Relaxed structures: R-3c LaAlO3(01-12) on P-4m2 Si3Ge(110) [diamond structure (100)]

1 cell of LaAlO3(01-12) on 1 of Si3Ge(110), with [01-1-1] along [1-10]; the film is strained by +2.7% and +2.5% in the plane and −1.6% along its normal. The learned potential PET-MAD placed the film on the substrate, for up to three pairs of terminations. DFT then relaxed up to 6 Å on each side of the interface, with the rest of the substrate held and the rest of the film rigid, and the same atoms of each slab alone.

The interface (10 Al, 9 Ge, 4 H, 10 La, 30 O and 27 Si atoms), relaxed in r2SCAN+rVV10:
90
Lattice="5.4703 0 0 0 5.496 0 0 0 60.48" pbc="T T F"
H 3.181 0.549 7.715
H 4.9 2.248 7.71
Si 4.038 1.404 8.583
H 0.775 4.768 8.962
H 1.963 3.562 9.096
Ge 5.4 0.074 9.944
Si 2.776 2.713 10.002
Si 1.348 1.402 11.316
Si 4.125 4.102 11.317
Si 0.007 2.755 12.696
Ge 2.729 5.493 12.68
Si 4.098 1.408 14.051
Si 1.374 4.09 14.061
Ge 0 0 15.425
Si 2.735 2.748 15.425
Si 1.368 1.401 16.792
Si 4.103 4.095 16.792
Ge 2.735 0 18.16
Si 0 2.748 18.16
Si 4.103 1.401 19.527
Si 1.368 4.095 19.527
Ge 0 0 20.895
Si 2.735 2.748 20.895
Si 1.368 1.401 22.262
Si 4.103 4.095 22.262
Ge 2.735 0 23.63
Si 0 2.748 23.63
Si 4.103 1.401 24.998
Si 1.368 4.095 24.998
Ge 0 0 26.365
Si 2.735 2.748 26.365
Si 4.101 4.079 27.723
Si 1.388 1.405 27.755
Si 0.01 2.776 29.107
Ge 2.756 5.465 29.109
Si 4.173 1.35 30.452
Si 1.325 4.164 30.552
Si 2.493 2.432 31.673
Ge 0.123 0.193 32.115
Si 3.77 4.108 32.643
O 3.284 4.281 34.202
La 3.192 1.288 34.419
O 1.881 2.596 35.944
O 4.581 2.592 35.949
Al 3.251 4.047 36.039
O 1.876 0.009 36.161
O 4.603 0.006 36.216
Al 0.493 1.336 36.23
La 0.52 4.079 37.826
O 3.216 3.888 37.89
La 3.248 1.336 37.975
O 0.513 1.533 37.99
O 4.665 5.379 39.642
O 1.929 0.007 39.665
Al 0.503 1.332 39.81
Al 3.237 4.073 39.783
O 4.539 2.637 39.908
O 1.805 2.769 39.917
O 0.494 1.147 41.646
La 3.237 1.317 41.647
La 0.502 4.09 41.645
O 3.242 4.26 41.646
O 1.937 2.633 43.376
O 4.67 2.772 43.385
Al 0.497 1.329 43.505
Al 3.232 4.078 43.505
O 4.53 0.021 43.635
O 1.793 5.385 43.626
La 3.227 1.342 45.363
O 0.496 1.512 45.364
O 3.219 3.895 45.364
La 0.491 4.065 45.364
O 1.924 0.024 47.102
O 4.662 5.381 47.094
Al 0.486 1.33 47.223
Al 3.221 4.077 47.223
O 4.518 2.637 47.344
O 1.784 2.769 47.353
O 0.483 1.098 49.007
La 3.204 1.324 49.031
La 0.467 4.062 49.194
O 3.227 4.276 49.153
Al 0.478 1.292 50.751
O 1.839 2.614 50.813
O 4.622 2.634 50.821
O 1.844 0.077 51.092
O 4.547 0.109 51.087
Al 3.208 4.254 51.066
La 3.218 1.675 52.548
O 3.22 3.771 52.811

The strained slab of R-3c LaAlO3(01-12) alone (10 Al, 10 La and 30 O atoms), relaxed in r2SCAN+rVV10:
50
Lattice="5.4703 0 0 0 5.496 0 0 0 32" pbc="T T F"
O 3.265 4.43 6.684
La 3.263 1.056 6.96
O 1.915 2.557 8.388
O 4.622 2.57 8.395
Al 3.263 3.942 8.425
O 1.862 0.022 8.694
O 4.646 0.033 8.705
Al 0.528 1.363 8.752
O 3.245 3.867 10.342
La 0.536 4.099 10.31
La 3.27 1.333 10.466
O 0.527 1.576 10.497
O 1.946 0.012 12.145
O 4.681 5.388 12.124
Al 0.522 1.349 12.303
Al 3.256 4.073 12.261
O 4.558 2.648 12.4
O 1.824 2.78 12.409
O 0.513 1.158 14.139
La 3.255 1.328 14.139
La 0.521 4.101 14.137
O 3.261 4.271 14.139
O 1.956 2.644 15.868
O 4.689 2.783 15.877
Al 0.515 1.34 15.997
Al 3.25 4.089 15.998
O 4.549 0.032 16.127
O 1.812 5.396 16.118
La 3.245 1.353 17.855
O 0.515 1.523 17.857
O 3.237 3.906 17.857
La 0.51 4.076 17.857
O 1.943 0.035 19.595
O 4.681 5.392 19.586
Al 0.505 1.341 19.715
Al 3.24 4.088 19.715
O 4.537 2.648 19.836
O 1.803 2.78 19.845
O 0.502 1.109 21.499
La 3.222 1.335 21.523
O 3.246 4.286 21.645
La 0.485 4.073 21.686
Al 0.496 1.303 23.244
O 1.858 2.624 23.306
O 4.641 2.645 23.314
O 1.862 0.088 23.584
O 4.566 0.12 23.579
Al 3.227 4.265 23.559
La 3.237 1.686 25.041
O 3.239 3.782 25.303
